Relaxed point defects in Zr6Nb2O17 (C2)

Each is one defect in a periodic cell, named by the atoms that it adds and removes. Nearby atoms may have rearranged, and its site needn't be the most stable one. Unless it was free, the lattice is the bulk crystal's, which may come from another functional.

One interstitial O atom (Nb16O137Zr48, charge -1, atomic moments summing to 0.9 μB), loosely relaxed in r2SCAN:
201
Lattice="0 10.4991 0 -1.0421 5.2495 9.9058 20.24 2.6248 4.9871" pbc="T T T"
Zr 0.067 0.16 0.045
Zr 0.064 5.39 0.043
O 1.361 1.9 1.244
O 1.364 7.151 1.248
O 3.852 4.879 1.448
O 3.844 10.13 1.447
O 1.331 4.476 1.557
O 1.322 9.726 1.56
O 6.44 4.841 1.767
O 6.438 10.088 1.771
O 3.799 2.325 1.96
O 3.803 7.575 1.958
O 6.385 2.155 2.272
O 6.392 7.404 2.274
Zr -0.246 2.764 2.476
Zr -0.237 7.993 2.471
O 8.821 2.204 2.61
O 8.829 7.45 2.617
Zr 2.445 5.999 2.698
Zr 2.431 11.25 2.701
O 11.412 2.327 2.913
O 11.412 7.587 2.934
Zr 5.038 3.736 3.04
Zr 5.035 8.983 3.038
Nb 7.549 5.967 3.319
Nb 7.542 11.223 3.319
O 0.633 6.299 3.536
O 0.616 11.549 3.538
Zr 9.965 3.757 3.67
Zr 9.953 9.022 3.693
O 3.129 4.318 3.876
O 5.476 5.603 3.914
O 3.122 9.564 3.873
O 5.47 10.85 3.911
Zr 12.539 6.018 4.002
Zr 12.512 11.23 3.976
O 0.669 3.65 4.139
O 7.658 4.137 4.085
O 0.656 8.899 4.138
O 7.676 9.397 4.099
Zr 15.093 3.743 4.339
O 9.802 5.682 4.343
O 9.82 10.973 4.343
Nb 17.641 6.049 4.516
O 2.998 6.992 4.481
Zr 15.187 9.021 4.481
Nb 17.636 11.358 4.534
O 2.991 12.239 4.483
O 5.368 2.953 4.869
O 11.966 4.152 4.906
Zr -0.496 5.398 4.948
O 5.379 8.202 4.865
O 11.829 9.442 4.913
Zr -0.491 10.648 4.97
O 14.31 5.526 5.141
O 7.55 6.683 5.115
O 14.287 10.785 5.145
O 7.535 11.937 5.109
Nb 2.172 3.39 5.369
O 16.773 4.373 5.446
Nb 2.17 8.64 5.365
O 16.911 9.703 5.436
O 9.518 3.072 5.521
Zr 4.705 6.369 5.626
O 13.748 7.973 5.576
O 9.509 8.325 5.555
Zr 4.704 11.617 5.625
O 11.706 6.815 5.724
O 11.86 12.104 5.726
O 19.148 6.281 5.797
O 19.101 11.569 5.838
Zr 7.244 3.355 5.943
O 16.704 6.897 6.036
Zr 7.241 8.609 5.952
O 16.589 12.246 6.045
O 14.174 13.441 5.973
Zr 9.656 6.374 6.243
O 0.84 7.155 6.194
Zr 9.695 11.651 6.246
O 0.834 12.401 6.193
O 19.141 3.7 6.399
O 3.293 4.888 6.399
O 19.149 8.934 6.393
O 3.289 10.138 6.397
O 0.783 4.476 6.503
O 0.781 9.727 6.504
O 5.852 4.81 6.731
Nb 12.056 8.599 6.65
O 5.849 10.062 6.73
Nb 12.197 13.879 6.651
O 15.156 8.612 6.762
Zr 14.808 6.449 6.9
O 3.243 7.585 6.899
Zr 14.732 11.623 6.936
O 3.244 12.831 6.903
O 8.321 4.923 7.06
O 8.316 10.197 7.051
O 5.794 7.403 7.207
O 5.801 12.655 7.207
Zr 17.314 13.91 7.236
O 10.885 4.828 7.346
Zr 17.319 8.639 7.269
Zr -0.72 8.016 7.411
O 10.84 10.096 7.353
Zr -0.721 13.275 7.417
Zr 1.906 6.005 7.65
O 8.224 7.443 7.579
O 13.28 10.041 7.643
O 8.245 12.701 7.569
O 13.346 4.795 7.674
Zr 1.903 11.254 7.654
O 10.812 12.821 7.842
O 10.766 7.562 7.875
O 15.944 4.968 7.974
Zr 4.456 8.969 8.003
Zr 4.457 14.217 8.003
O 13.273 7.454 8.088
O 16.009 10.334 8.067
Nb 6.923 11.248 8.247
O 13.297 12.7 8.153
Nb 6.919 5.987 8.253
O 18.481 7.136 8.395
O 18.434 12.412 8.433
O 0.106 6.306 8.495
O 0.098 11.559 8.494
O 15.899 12.824 8.493
O 15.991 7.448 8.64
Zr 9.373 9.028 8.649
Zr 9.406 14.26 8.64
O 18.406 9.823 8.676
O 18.394 15.075 8.677
O 2.585 9.568 8.829
O 2.581 14.814 8.828
O 4.923 5.595 8.879
Zr 11.9 5.973 8.938
O 4.924 10.848 8.876
Zr 11.887 11.232 8.941
O 0.153 8.899 9.098
Zr 14.526 9.02 9.12
O 7.207 9.448 9.092
O 0.142 14.152 9.11
O 7.214 14.696 9.099
Zr 14.484 14.286 9.213
O 9.606 5.663 9.398
O 2.494 6.997 9.439
O 9.587 10.931 9.402
O 2.491 12.247 9.441
Nb 17.074 11.324 9.535
Nb 17.089 6.005 9.554
O 4.891 8.202 9.824
O 4.89 13.455 9.826
O 11.532 9.33 9.856
O 11.588 14.576 9.865
O 13.772 5.589 10.031
O 7.081 6.684 10.016
O 13.773 10.804 9.996
O 7.079 11.94 10.011
Nb 1.662 8.626 10.33
Nb 1.66 13.879 10.33
O 16.204 9.661 10.421
O 16.191 14.907 10.423
O 9.046 8.284 10.483
O 9.058 13.535 10.479
Zr 4.213 6.381 10.622
Zr 4.219 11.631 10.619
O 11.45 12.087 10.748
O 18.605 6.303 10.765
O 11.452 6.833 10.754
O 18.601 11.538 10.777
O 13.758 8.207 10.88
Zr 6.777 8.597 10.912
O 13.77 13.462 10.924
Zr 6.783 13.846 10.914
O 16.147 12.233 11.025
O 16.168 6.93 11.1
Zr 9.28 6.384 11.248
O 18.631 8.946 11.333
Zr 9.291 11.642 11.264
O 18.611 14.205 11.33
Nb 11.787 8.621 11.601
Nb 11.796 13.867 11.638
Zr 14.269 6.357 11.827
Zr 14.267 11.586 11.798
O 7.881 10.159 11.962
O 7.878 15.411 11.97
Zr 16.817 8.68 12.174
Zr 16.813 13.946 12.219
O 10.468 10.111 12.34
O 10.453 15.35 12.319
O 12.928 9.973 12.667
O 12.917 15.212 12.719
O 15.47 10.25 12.955
O 12.877 12.608 13.03
O 15.449 15.497 12.986
O 12.877 7.406 13.1
O 17.967 7.212 13.392
O 15.434 7.562 13.428
O 17.954 12.458 13.385
O 15.437 12.799 13.443
O 17.898 9.871 13.598
O 17.897 15.157 13.576

One interstitial O atom (Nb16O137Zr48, charge -3, atomic moments summing to 0.9 μB), loosely relaxed in r2SCAN:
201
Lattice="0 10.4991 0 -1.0421 5.2495 9.9058 20.24 2.6248 4.9871" pbc="T T T"
Zr 0.031 5.381 0.007
O 1.385 1.992 1.302
O 1.381 7.241 1.304
O 1.362 4.569 1.503
O 3.883 4.913 1.457
O 1.347 9.817 1.501
O 3.871 10.167 1.456
O 6.473 4.893 1.756
O 6.462 10.142 1.755
O 3.833 2.368 1.963
O 3.831 7.62 1.959
O 6.413 2.195 2.279
O 6.415 7.444 2.288
Zr -0.259 2.748 2.499
Zr -0.264 7.975 2.497
O 8.848 2.227 2.613
O 8.853 7.449 2.625
Zr 2.472 6.043 2.695
Zr 2.454 11.295 2.698
O 11.435 2.338 2.927
O 11.462 7.611 2.95
Zr 5.072 9.03 3.045
Zr 5.078 3.775 3.055
Nb 7.548 5.971 3.348
Nb 7.549 11.243 3.337
O 0.643 6.292 3.546
O 0.625 11.54 3.551
Zr 9.986 3.78 3.663
Zr 9.954 9.03 3.684
O 3.106 4.332 3.863
O 5.401 5.662 3.861
O 3.103 9.584 3.858
O 5.412 10.915 3.873
O 7.512 4.113 4.042
O 7.537 9.39 4.039
Zr 12.536 11.201 3.971
O 0.663 3.645 4.127
Zr 12.672 6.116 4.12
O 0.653 8.894 4.128
Zr 15.115 3.672 4.331
O 9.612 10.964 4.341
O 9.556 5.662 4.365
Nb 17.655 5.981 4.538
O 2.987 7.012 4.494
Nb 17.624 11.287 4.55
O 2.978 12.257 4.496
Zr 15.142 8.914 4.558
O 5.307 3.014 4.909
O 11.939 4.21 4.926
Zr -0.511 5.379 4.914
O 5.309 8.271 4.898
O 11.726 9.529 4.898
Zr -0.498 10.639 4.957
O 14.411 5.448 5.147
O 7.362 6.674 5.147
O 7.412 11.948 5.13
O 14.271 10.717 5.17
O 13.612 7.738 5.333
Nb 2.185 3.429 5.37
O 16.817 4.301 5.433
Nb 2.186 8.675 5.365
O 16.916 9.67 5.446
O 9.469 3.058 5.481
O 9.35 8.302 5.48
Zr 4.736 6.409 5.624
Zr 4.721 11.657 5.626
O 11.558 6.752 5.71
O 11.821 12.131 5.68
O 19.193 6.249 5.778
O 19.1 11.547 5.829
Zr 7.236 3.374 5.944
Zr 7.216 8.628 5.939
O 14.155 13.399 5.947
O 16.581 12.21 6.044
O 16.772 6.814 6.066
O 0.849 7.219 6.234
O 0.831 12.458 6.227
Zr 9.617 6.402 6.276
Zr 9.697 11.638 6.259
O 19.163 3.671 6.417
O 3.312 4.926 6.402
O 19.159 8.912 6.402
O 3.303 10.175 6.4
O 0.801 4.536 6.463
O 0.799 9.786 6.471
Nb 12.152 8.56 6.598
Nb 12.177 13.885 6.639
O 5.855 4.842 6.741
O 15.241 8.536 6.714
O 5.852 10.104 6.737
Zr 14.819 6.479 6.875
O 3.259 7.621 6.897
O 3.251 12.868 6.904
O 8.32 10.196 7.044
Zr 14.723 11.6 6.954
O 8.316 4.919 7.071
O 5.796 7.446 7.234
O 5.81 12.698 7.232
Zr 17.322 13.869 7.23
Zr 17.301 8.598 7.273
O 10.869 4.818 7.366
Zr -0.73 8.009 7.437
O 10.85 10.135 7.365
Zr -0.746 13.263 7.443
Zr 1.928 6.047 7.644
O 8.221 7.456 7.595
O 8.26 12.698 7.57
O 13.336 4.794 7.651
O 13.331 10.071 7.677
Zr 1.918 11.295 7.653
O 10.813 12.829 7.834
O 10.781 7.556 7.909
O 15.954 4.942 7.955
Zr 4.462 9.005 8.01
Zr 4.46 14.249 8.011
O 13.309 7.425 8.11
O 16.024 10.322 8.079
O 13.296 12.7 8.142
Nb 6.919 6.003 8.261
Nb 6.93 11.26 8.253
O 18.488 7.073 8.373
O 18.443 12.349 8.407
O 0.124 6.301 8.509
O 0.109 11.557 8.505
O 15.907 12.802 8.501
Zr 9.408 9.038 8.622
O 16.003 7.412 8.66
O 18.408 9.761 8.707
Zr 9.408 14.261 8.651
O 18.397 15.008 8.699
O 2.585 9.601 8.828
O 2.574 14.846 8.826
O 4.916 5.631 8.875
Zr 11.894 5.985 8.929
O 4.913 10.886 8.869
Zr 11.891 11.223 8.918
O 0.168 8.895 9.084
Zr 14.531 8.994 9.11
O 7.201 9.468 9.089
O 0.145 14.144 9.098
O 7.208 14.71 9.108
Zr 14.48 14.28 9.179
O 9.584 5.664 9.409
O 2.501 7.03 9.446
O 9.562 10.933 9.421
Nb 17.084 11.289 9.542
O 2.492 12.278 9.45
Nb 17.089 5.958 9.557
O 4.89 8.248 9.838
O 4.881 13.503 9.842
Zr -1.01 5.391 9.901
O 11.534 9.347 9.888
O 11.573 14.585 9.861
O 13.774 5.563 10.032
O 7.052 6.703 10.023
O 13.781 10.778 10.001
O 7.033 11.964 10.01
Nb 1.679 8.674 10.347
Nb 1.674 13.925 10.349
O 16.215 9.639 10.431
O 16.191 14.878 10.421
O 9.05 8.286 10.463
O 9.053 13.527 10.486
Zr 4.236 6.424 10.631
Zr 4.244 11.673 10.628
O 11.439 12.098 10.716
O 18.608 6.278 10.754
O 11.46 6.844 10.753
O 18.619 11.514 10.769
O 13.778 8.184 10.877
Zr 6.802 8.623 10.916
O 13.79 13.437 10.871
Zr 6.8 13.863 10.931
O 16.172 12.212 11.032
O 16.174 6.892 11.103
Zr 9.301 6.401 11.255
O 18.644 8.922 11.342
Zr 9.336 11.637 11.295
O 18.605 14.182 11.343
Nb 11.802 8.634 11.623
Nb 11.82 13.858 11.614
Zr 14.277 6.313 11.823
Zr 14.308 11.534 11.772
O 7.908 10.156 11.965
O 7.897 15.417 11.965
Zr 16.834 8.625 12.167
Zr 16.803 13.903 12.229
O 10.462 15.375 12.315
O 10.491 10.141 12.38
O 12.967 9.936 12.683
O 12.926 15.178 12.719
O 15.512 10.196 12.948
O 12.942 12.567 12.909
O 15.464 15.445 12.984
O 12.91 7.372 13.097
O 17.968 12.371 13.348
O 17.983 7.116 13.35
O 15.461 7.504 13.432
O 15.459 12.746 13.485
O 17.927 9.773 13.638
O 17.91 15.062 13.626

One interstitial Zr atom (Nb16O136Zr49, charge +4), loosely relaxed in r2SCAN:
201
Lattice="0 10.4991 0 -1.0421 5.2495 9.9058 20.24 2.6248 4.9871" pbc="T T T"
Zr 0.006 5.348 0.066
O 1.399 1.822 1.175
O 1.364 7.027 1.229
O 3.805 4.913 1.5
O 1.292 9.647 1.514
O 3.825 10.142 1.455
O 1.286 4.401 1.594
O 6.412 4.846 1.758
O 6.42 10.092 1.754
O 3.779 2.356 1.965
O 3.745 7.588 1.973
Zr -0.118 8.051 2.126
O 6.353 7.428 2.246
O 6.358 2.178 2.258
Zr -0.154 2.626 2.294
O 8.793 2.21 2.616
O 8.791 7.463 2.611
Zr 2.454 11.247 2.71
Zr 2.418 5.961 2.781
O 11.347 2.327 2.899
O 11.345 7.574 2.901
Zr 5.047 3.747 3.046
Zr 5.035 8.979 3.017
Nb 7.49 6.012 3.278
Nb 7.491 11.254 3.277
O 0.61 11.462 3.478
Zr 9.95 3.775 3.667
O 0.466 6.134 3.7
Zr 9.949 9.023 3.668
O 3.122 4.334 3.93
O 5.448 5.629 3.894
O 3.092 9.579 3.884
O 5.449 10.857 3.884
O 0.777 3.389 4.035
Zr 12.41 5.999 3.993
O 0.567 8.839 4.036
Zr 12.411 11.25 3.984
O 7.723 4.212 4.115
O 7.728 9.456 4.117
Zr 14.992 3.767 4.288
Zr 14.971 9.015 4.291
O 10.111 5.697 4.409
O 10.106 10.946 4.406
O 2.903 7.003 4.526
Nb 17.471 11.285 4.534
O 3.014 12.21 4.515
Nb 17.473 6.021 4.597
O 5.397 2.986 4.873
O 12.069 4.087 4.872
O 5.37 8.23 4.854
O 12.077 9.339 4.874
Zr -0.523 4.521 4.954
O 14.313 5.593 5.061
O 7.592 6.708 5.057
O 14.301 10.845 5.052
O 7.57 11.95 5.063
O 9.571 3.061 5.516
Nb 2.321 3.363 5.452
O 16.71 4.401 5.464
O 9.58 8.316 5.52
Nb 2.34 8.758 5.453
O 16.69 9.653 5.466
Zr 4.765 6.389 5.639
Zr 4.815 11.637 5.634
O 19.053 6.244 5.805
O 11.98 6.833 5.818
O 19.043 11.561 5.751
O 11.974 12.082 5.81
Zr 7.316 3.379 5.943
Zr 7.308 8.625 5.94
O 14.235 8.259 6.018
O 16.612 12.22 6.041
O 14.233 13.505 6.006
O 16.599 6.982 6.059
Zr 9.766 6.4 6.265
O 0.938 9.964 6.258
Zr 9.767 11.644 6.267
O 0.815 12.561 6.313
O 19.12 3.603 6.369
O 0.924 4.589 6.394
O 0.874 7.487 6.443
O 19.112 8.914 6.42
O 3.384 4.922 6.46
O 3.41 10.185 6.471
Nb 12.205 13.894 6.645
O 5.926 4.859 6.714
Nb 12.205 8.648 6.652
O 5.93 10.098 6.725
Zr 14.634 6.397 6.883
O 3.325 7.637 6.89
Zr 14.64 11.641 6.863
O 3.315 12.854 6.917
O 8.38 4.955 7.046
O 8.38 10.2 7.047
O 5.856 7.436 7.205
Zr 17.239 8.687 7.229
O 5.863 12.691 7.217
O 10.908 4.835 7.328
O 10.912 10.088 7.332
Zr 17.28 13.938 7.259
O 8.283 7.464 7.562
Zr 1.918 11.31 7.631
O 8.287 12.71 7.562
O 13.333 4.82 7.674
Zr 1.957 6.06 7.663
O 13.339 10.065 7.684
O 10.814 7.581 7.846
O 10.817 12.827 7.844
O 15.882 4.984 7.976
Zr 4.558 9.014 8.029
O 15.868 10.266 8.005
Zr 4.563 14.269 8.01
Nb 6.99 6.022 8.236
O 13.269 7.488 8.177
Nb 6.992 11.268 8.244
O 13.267 12.727 8.166
O 15.812 7.55 8.434
O 18.317 10.116 8.445
O 15.787 12.815 8.423
O 0.084 6.291 8.474
O 18.271 7.216 8.501
O 0.079 11.477 8.525
O 18.381 4.688 8.579
Zr 9.427 9.022 8.627
O 18.257 12.591 8.636
Zr 9.429 14.27 8.623
O 2.598 14.854 8.833
O 4.965 5.632 8.875
Zr 11.88 6.007 8.945
O 2.586 9.592 8.854
O 4.967 10.879 8.887
Zr 11.889 11.253 8.948
O 0.154 8.936 9.146
O 7.219 9.457 9.081
O 0.143 14.118 9.09
O 7.215 14.706 9.073
Zr 14.429 9.018 9.253
Zr 14.381 14.267 9.259
O 9.627 5.685 9.377
Nb 16.878 5.992 9.441
O 2.507 7.023 9.429
O 9.621 10.939 9.373
Nb 16.855 11.387 9.439
O 2.487 12.271 9.429
O 4.896 8.214 9.839
O 11.617 9.335 9.834
O 4.881 13.464 9.831
O 11.635 14.577 9.829
Zr 19.713 10.022 9.937
Zr 19.717 13.351 9.939
O 13.8 5.617 10.017
O 7.128 6.708 10.017
O 13.826 10.86 10.037
O 7.134 11.96 10.019
Nb 1.724 13.891 10.294
Nb 1.727 8.656 10.359
O 16.294 9.632 10.366
O 16.185 14.838 10.378
O 9.087 8.321 10.485
O 9.092 13.573 10.482
Zr 4.225 6.386 10.604
Zr 4.204 11.638 10.606
O 11.474 6.838 10.776
O 11.468 12.083 10.774
O 18.419 6.017 10.862
Zr 6.788 8.621 10.905
O 18.627 11.465 10.858
Zr 6.786 13.871 10.895
O 16.075 6.959 10.965
O 13.755 8.257 11.001
O 16.105 12.206 11.012
O 13.753 13.485 11.011
Zr 9.246 6.4 11.225
O 18.73 8.759 11.192
Zr 9.246 11.65 11.224
O 18.591 14.088 11.416
Nb 11.708 8.638 11.612
Nb 11.706 13.88 11.613
Zr 14.152 6.374 11.846
Zr 14.163 11.606 11.877
O 7.85 10.199 11.993
O 7.851 15.446 11.99
Zr 16.778 8.588 12.11
Zr 16.744 13.876 12.181
O 10.405 10.087 12.279
O 10.403 15.334 12.277
O 12.843 10.056 12.645
O 12.839 15.305 12.633
Zr 19.352 15.749 12.598
Zr 19.318 10.677 12.77
O 15.451 10.217 12.921
O 15.418 15.483 12.929
O 12.785 7.475 13.133
O 12.777 12.721 13.138
O 17.911 17.529 13.302
O 15.393 7.542 13.394
O 17.906 12.277 13.38
O 15.373 12.771 13.439
O 17.83 9.655 13.66
O 17.798 14.949 13.717
Zr 19.19 7.973 14.829

One interstitial Nb atom (Nb17O136Zr48, charge +5), relaxed in r2SCAN:
201
Lattice="0 10.4991 0 -1.0421 5.2495 9.9058 20.24 2.6248 4.9871" pbc="T T T"
Zr 0.001 5.354 0.083
O 1.399 1.815 1.16
O 1.356 7.035 1.253
O 3.825 10.141 1.447
O 3.818 4.92 1.491
O 1.29 9.648 1.516
O 1.299 4.418 1.59
O 6.418 4.854 1.748
O 6.421 10.1 1.744
O 3.78 2.363 1.959
O 3.751 7.586 1.965
Zr -0.129 8.077 2.123
O 6.357 7.437 2.241
O 6.358 2.183 2.251
Zr -0.149 2.609 2.272
O 8.791 2.21 2.612
O 8.792 7.464 2.606
Zr 2.461 11.25 2.702
Zr 2.457 5.961 2.755
O 11.343 2.328 2.901
O 11.344 7.576 2.902
Zr 5.06 3.749 3.042
Zr 5.041 8.982 3.009
Nb 7.492 6.017 3.271
Nb 7.489 11.256 3.27
O 0.61 11.427 3.471
Zr 9.946 3.776 3.664
Zr 9.946 9.025 3.666
O 0.45 6.125 3.771
O 3.13 4.338 3.92
O 5.437 5.639 3.877
O 3.061 9.566 3.868
O 5.428 10.861 3.867
O 0.806 3.364 3.995
Zr 12.406 6.005 3.997
Zr 12.406 11.254 3.989
O 7.709 4.213 4.105
O 0.519 8.788 4.071
O 7.712 9.457 4.108
Zr 14.974 3.774 4.3
Zr 14.966 9.02 4.299
O 10.11 5.697 4.413
O 10.103 10.946 4.409
O 2.89 6.996 4.512
Nb 17.458 11.288 4.542
O 3.013 12.206 4.51
Nb 17.471 6.025 4.599
O 5.384 2.994 4.874
O 12.081 4.091 4.877
O 5.346 8.239 4.852
O 12.085 9.342 4.88
Zr -0.522 4.42 4.955
O 7.571 6.712 5.05
Zr -0.521 10.719 4.954
O 14.32 5.601 5.066
O 14.308 10.851 5.059
O 7.544 11.95 5.055
Nb 2.343 3.363 5.439
Nb 2.34 8.749 5.442
O 9.561 3.059 5.51
O 16.719 4.406 5.467
O 9.571 8.315 5.515
O 16.698 9.656 5.473
Zr 4.769 6.389 5.628
Zr 4.825 11.638 5.629
O 19.043 11.569 5.744
O 19.055 6.253 5.809
O 11.985 6.838 5.824
O 11.975 12.086 5.814
Zr 7.318 3.383 5.938
Zr 7.307 8.629 5.935
O 14.243 8.263 6.029
O 14.241 13.507 6.022
O 16.604 6.987 6.07
O 16.616 12.227 6.051
Zr 9.768 6.402 6.267
O 0.934 9.948 6.268
Zr 9.771 11.646 6.27
O 0.802 12.573 6.308
O 19.117 3.601 6.358
O 0.939 4.607 6.361
O 0.842 7.469 6.385
O 3.395 4.918 6.455
O 19.118 8.924 6.455
O 3.406 10.181 6.454
O 5.929 4.865 6.704
Nb 12.208 8.653 6.658
O 5.929 10.101 6.718
Nb 12.205 13.896 6.651
Zr 14.624 6.399 6.892
O 3.302 7.632 6.885
Zr 14.642 11.641 6.873
O 3.316 12.852 6.913
O 8.38 4.959 7.044
O 8.38 10.202 7.042
O 5.848 7.442 7.197
Zr 17.23 8.667 7.232
O 5.866 12.697 7.213
O 10.908 4.835 7.33
O 10.916 10.09 7.336
Zr 17.278 13.943 7.27
O 8.278 7.466 7.558
Zr 1.92 11.315 7.623
O 8.287 12.71 7.558
O 13.33 4.827 7.677
Zr 1.965 6.039 7.66
O 13.347 10.07 7.691
O 10.812 7.584 7.847
O 10.817 12.83 7.847
O 15.881 4.981 7.981
Zr 4.556 9.014 8.021
O 15.892 10.261 8.009
Zr 4.574 14.27 8.002
Nb 6.986 6.028 8.229
O 13.265 7.495 8.185
Nb 6.993 11.269 8.239
O 13.268 12.73 8.172
O 0.079 6.301 8.44
O 15.801 7.547 8.439
O 15.791 12.811 8.44
O 18.255 7.238 8.539
O 18.351 10.099 8.505
O 0.083 11.473 8.538
O 18.395 4.705 8.585
Zr 9.425 9.026 8.624
O 18.262 12.577 8.63
Zr 9.425 14.272 8.618
O 2.582 9.598 8.844
O 2.593 14.858 8.823
O 4.956 5.636 8.863
Zr 11.877 6.01 8.949
O 4.959 10.881 8.87
Zr 11.89 11.257 8.952
O 7.218 9.46 9.076
O 0.142 14.128 9.087
O 7.209 14.71 9.064
O 0.153 8.943 9.154
Zr 14.424 9.019 9.263
Zr 14.371 14.268 9.265
O 9.639 5.683 9.382
O 2.5 7.025 9.422
O 9.627 10.939 9.376
O 2.479 12.275 9.427
Nb 16.853 5.993 9.454
Nb 16.854 11.379 9.451
O 4.888 8.22 9.833
O 11.637 9.339 9.841
O 4.875 13.472 9.826
O 11.662 14.578 9.837
Nb 19.714 9.923 9.939
O 13.813 5.625 10.016
O 7.121 6.711 10.01
O 13.85 10.87 10.039
O 7.121 11.963 10.014
Nb 1.727 13.895 10.292
Nb 1.739 8.658 10.351
O 16.308 9.625 10.381
O 16.186 14.834 10.383
O 9.089 8.319 10.481
O 9.092 13.572 10.476
Zr 4.231 6.39 10.595
Zr 4.222 11.644 10.593
O 11.488 6.84 10.785
O 18.677 11.414 10.823
O 11.482 12.084 10.781
O 18.389 5.991 10.904
Zr 6.792 8.625 10.899
Zr 6.791 13.878 10.889
O 16.066 6.964 10.974
O 13.765 8.267 11.017
O 16.136 12.193 11.028
O 13.773 13.489 11.027
O 18.747 8.748 11.122
Zr 9.25 6.4 11.227
Zr 9.25 11.652 11.224
O 18.59 14.054 11.424
Nb 11.706 8.643 11.618
Nb 11.71 13.883 11.62
Zr 14.138 6.377 11.85
Zr 14.158 11.609 11.884
O 7.853 10.201 11.99
O 7.852 15.447 11.988
Zr 16.739 8.589 12.136
Zr 16.736 13.878 12.19
O 10.404 10.089 12.283
O 10.405 15.334 12.28
O 12.839 15.31 12.64
Zr 19.349 15.731 12.622
O 12.84 10.066 12.65
Zr 19.331 10.703 12.77
O 15.446 10.215 12.929
O 15.418 15.491 12.935
O 12.779 7.484 13.142
O 12.776 12.729 13.147
O 17.897 7.047 13.308
O 15.378 7.55 13.403
O 17.91 12.277 13.379
O 15.373 12.77 13.448
O 17.84 9.665 13.636
O 17.798 14.942 13.733
Zr 19.195 7.978 14.813
